Relaxed surfaces of NiMoP (P-62m)

Miller indices refer to the conventional cell with roughly a = 5.8 Å, c = 3.7 Å. A slab's termination, or an adsorbate's site, needn't be the most stable one. Unless it was free, the lattice is the bulk crystal's, which may come from another functional.

A (11-21) slab (12 Mo, 12 Ni and 12 P atoms), relaxed in RPBE with the first 18 atoms held:
36
Lattice="6.9907 0 0 -0.4421 6.9767 0 0 0 22.7009" pbc="T T F"
Ni 1.412 1.504 9.618
P 3.053 3.253 9.61
Mo 6.113 6.512 10.012
Ni 5.318 3.791 10.186
Ni 3.447 5.547 10.186
Mo 4.077 1.265 10.569
Mo 1.005 4.149 10.569
P 6.549 2.012 10.77
P 1.593 6.663 10.77
Ni 3.447 3.673 11.938
P 5.089 5.421 11.931
Mo 1.6 1.704 12.333
Ni 5.925 0.739 12.507
Ni 0.363 5.96 12.507
Mo 6.113 3.434 12.89
Mo 3.041 6.318 12.89
P 4.071 1.855 13.091
P 1.593 4.18 13.091
P 1.035 1.103 7.355
Ni 6.027 6.421 7.426
Ni 3.279 1.688 7.841
Ni 1.477 3.379 7.841
Mo 4.064 4.33 7.856
P 6.586 4.455 8.236
P 4.03 6.854 8.236
Mo 5.93 1.978 8.353
Mo 1.599 6.043 8.353
P 0.592 0.63 14.353
Ni 5.494 5.854 14.398
Mo 3.625 3.862 14.576
Ni 2.797 1.187 14.826
Ni 1.007 2.867 14.826
Mo 5.444 1.672 15.003
Mo 1.324 5.538 15.003
P 6.147 3.956 15.468
P 3.559 6.385 15.468

A (11-21) slab (12 Mo, 12 Ni and 12 P atoms), relaxed in RPBE with the first 20 atoms held:
36
Lattice="6.9907 0 0 -0.4421 6.9767 0 0 0 22.7009" pbc="T T F"
P 1.035 1.103 6.105
Ni 6.027 6.421 6.176
Ni 3.279 1.688 6.591
Ni 1.477 3.379 6.591
Mo 4.064 4.33 6.606
P 6.586 4.455 6.986
P 4.03 6.854 6.986
Mo 5.93 1.978 7.103
Mo 1.599 6.043 7.103
Ni 1.412 1.504 8.368
P 3.053 3.253 8.36
Mo 6.113 6.512 8.762
Ni 5.318 3.791 8.936
Ni 3.447 5.547 8.936
Mo 4.077 1.265 9.319
Mo 1.005 4.149 9.319
P 6.549 2.012 9.52
P 1.593 6.663 9.52
Ni 3.447 3.673 10.688
P 5.089 5.421 10.681
Mo 1.581 1.684 11.085
Ni 5.935 0.739 11.245
Ni 0.363 5.969 11.245
Mo 6.112 3.453 11.661
Mo 3.06 6.319 11.661
P 3.995 1.8 11.792
P 1.544 4.101 11.792
P 0.57 0.608 13.11
Ni 5.488 5.847 13.156
Mo 3.603 3.838 13.322
Ni 2.769 1.16 13.592
Ni 0.983 2.837 13.592
Mo 5.399 1.683 13.711
Mo 1.338 5.495 13.711
P 6.131 3.947 14.232
P 3.551 6.369 14.232

A (11-21) slab (12 Mo, 12 Ni and 12 P atoms), relaxed in RPBE with the first 20 atoms held:
36
Lattice="6.9907 0 0 -0.4421 6.9767 0 0 0 22.7009" pbc="T T F"
P 6.147 3.956 5.983
P 3.559 6.385 5.983
Mo 5.444 1.672 6.448
Mo 1.324 5.538 6.448
Ni 2.797 1.187 6.625
Ni 1.007 2.867 6.625
Mo 3.625 3.862 6.875
P 0.592 0.63 7.098
Ni 5.494 5.854 7.053
P 4.071 1.855 8.36
P 1.593 4.18 8.36
Mo 6.113 3.434 8.561
Mo 3.041 6.318 8.561
Ni 5.925 0.739 8.944
Ni 0.363 5.96 8.944
Mo 1.6 1.704 9.118
Ni 3.447 3.673 9.512
P 5.089 5.421 9.52
P 6.549 2.012 10.681
P 1.593 6.663 10.681
Mo 4.084 1.247 10.904
Mo 0.986 4.155 10.904
Ni 5.351 3.83 11.265
Ni 3.484 5.582 11.265
Mo 6.092 6.49 11.41
Ni 1.4 1.491 11.797
P 3.03 3.228 11.815
Mo 5.916 1.972 13.089
Mo 1.594 6.029 13.089
P 6.576 4.445 13.224
P 4.02 6.844 13.224
Ni 3.264 1.676 13.6
Ni 1.466 3.364 13.6
Mo 4.046 4.31 13.575
Ni 6.02 6.414 14.012
P 1.025 1.092 14.076

A (11-21) slab with N added as an adsorbate (12 Mo, 1 N, 12 Ni and 12 P atoms), relaxed in RPBE with the first 20 atoms held:
37
Lattice="6.9907 0 0 -0.4421 6.9767 0 0 0 22.7009" pbc="T T F"
P 6.147 3.956 5.983
P 3.559 6.385 5.983
Mo 5.444 1.672 6.448
Mo 1.324 5.538 6.448
Ni 2.797 1.187 6.625
Ni 1.007 2.867 6.625
Mo 3.625 3.862 6.875
P 0.592 0.63 7.098
Ni 5.494 5.854 7.053
P 4.071 1.855 8.36
P 1.593 4.18 8.36
Mo 6.113 3.434 8.561
Mo 3.041 6.318 8.561
Ni 5.925 0.739 8.944
Ni 0.363 5.96 8.944
Mo 1.6 1.704 9.118
Ni 3.447 3.673 9.512
P 5.089 5.421 9.52
P 6.549 2.012 10.681
P 1.593 6.663 10.681
Mo 4.072 1.246 10.875
Mo 0.997 4.168 10.913
Ni 5.338 3.815 11.262
Ni 3.454 5.581 11.295
Mo 6.109 6.47 11.403
Ni 1.41 1.468 11.82
P 3.038 3.206 11.826
Mo 5.962 1.942 13.09
P 4.07 6.894 13.127
P 6.507 4.407 13.172
Mo 1.645 5.948 13.271
Ni 3.252 1.631 13.577
Ni 1.393 3.319 13.723
Mo 3.957 4.322 13.687
Ni 6.001 6.366 14.005
P 1.015 1.045 14.119
N 2.366 4.734 14.642

A (11-21) slab with N added as an adsorbate (12 Mo, 1 N, 12 Ni and 12 P atoms), relaxed in RPBE with the first 20 atoms held:
37
Lattice="6.9907 0 0 -0.4421 6.9767 0 0 0 22.7009" pbc="T T F"
P 6.147 3.956 5.983
P 3.559 6.385 5.983
Mo 5.444 1.672 6.448
Mo 1.324 5.538 6.448
Ni 2.797 1.187 6.625
Ni 1.007 2.867 6.625
Mo 3.625 3.862 6.875
P 0.592 0.63 7.098
Ni 5.494 5.854 7.053
P 4.071 1.855 8.36
P 1.593 4.18 8.36
Mo 6.113 3.434 8.561
Mo 3.041 6.318 8.561
Ni 5.925 0.739 8.944
Ni 0.363 5.96 8.944
Mo 1.6 1.704 9.118
Ni 3.447 3.673 9.512
P 5.089 5.421 9.52
P 6.549 2.012 10.681
P 1.593 6.663 10.681
Mo 4.071 1.241 10.901
Mo 0.981 4.141 10.901
Ni 5.345 3.819 11.271
Ni 3.474 5.576 11.271
Mo 6.098 6.496 11.425
P 3.034 3.233 11.738
Ni 1.416 1.508 11.816
Mo 5.952 1.947 13.077
Mo 1.566 6.063 13.077
P 6.592 4.436 13.213
P 4.01 6.859 13.213
Ni 3.242 1.662 13.723
Ni 1.454 3.34 13.723
Mo 4.01 4.272 13.652
Ni 5.959 6.349 14.023
P 0.947 1.009 14.076
N 3.071 3.272 14.825

A (11-21) slab with O added as an adsorbate (12 Mo, 12 Ni, 1 O and 12 P atoms), relaxed in RPBE with the first 20 atoms held:
37
Lattice="6.9907 0 0 -0.4421 6.9767 0 0 0 22.7009" pbc="T T F"
P 6.147 3.956 5.983
P 3.559 6.385 5.983
Mo 5.444 1.672 6.448
Mo 1.324 5.538 6.448
Ni 2.797 1.187 6.625
Ni 1.007 2.867 6.625
Mo 3.625 3.862 6.875
P 0.592 0.63 7.098
Ni 5.494 5.854 7.053
P 4.071 1.855 8.36
P 1.593 4.18 8.36
Mo 6.113 3.434 8.561
Mo 3.041 6.318 8.561
Ni 5.925 0.739 8.944
Ni 0.363 5.96 8.944
Mo 1.6 1.704 9.118
Ni 3.447 3.673 9.512
P 5.089 5.421 9.52
P 6.549 2.012 10.681
P 1.593 6.663 10.681
Mo 4.071 1.254 10.868
Mo 0.991 4.162 10.915
Ni 5.336 3.821 11.263
Ni 3.466 5.581 11.276
Mo 6.106 6.477 11.41
Ni 1.402 1.463 11.825
P 3.037 3.214 11.826
Mo 5.925 1.951 13.089
P 4.049 6.887 13.129
P 6.455 4.412 13.192
Mo 1.617 5.95 13.2
Ni 3.241 1.64 13.57
Ni 1.351 3.32 13.698
Mo 3.878 4.377 13.682
Ni 5.976 6.371 14.021
P 0.989 1.039 14.089
O 2.286 4.728 14.746

A (11-21) slab with O added as an adsorbate (12 Mo, 12 Ni, 1 O and 12 P atoms), relaxed in RPBE with the first 20 atoms held:
37
Lattice="6.9907 0 0 -0.4421 6.9767 0 0 0 22.7009" pbc="T T F"
P 6.147 3.956 5.983
P 3.559 6.385 5.983
Mo 5.444 1.672 6.448
Mo 1.324 5.538 6.448
Ni 2.797 1.187 6.625
Ni 1.007 2.867 6.625
Mo 3.625 3.862 6.875
P 0.592 0.63 7.098
Ni 5.494 5.854 7.053
P 4.071 1.855 8.36
P 1.593 4.18 8.36
Mo 6.113 3.434 8.561
Mo 3.041 6.318 8.561
Ni 5.925 0.739 8.944
Ni 0.363 5.96 8.944
Mo 1.6 1.704 9.118
Ni 3.447 3.673 9.512
P 5.089 5.421 9.52
P 6.549 2.012 10.681
P 1.593 6.663 10.681
Mo 4.07 1.259 10.881
Mo 0.999 4.141 10.881
Ni 5.324 3.813 11.289
Ni 3.469 5.555 11.289
Mo 6.088 6.486 11.422
Ni 1.393 1.484 11.789
P 3.048 3.247 11.87
Mo 5.91 1.934 13.085
Mo 1.556 6.021 13.085
P 6.544 4.443 13.172
P 4.02 6.812 13.172
Ni 3.244 1.617 13.53
Ni 1.408 3.34 13.53
Mo 4.048 4.312 13.962
Ni 5.99 6.381 14.022
P 0.997 1.062 14.073
O 3.733 3.979 15.601
